Relaxed crystal structures

PaB6 (Pm-3m), relaxed in r2SCAN:
{"group": "Pm-3m", "cell": {"a": 4.064}, "sites": [["Pa", "1a", 0, 0, 0], ["B", "6f", 0.197, 0.5, 0.5]]}
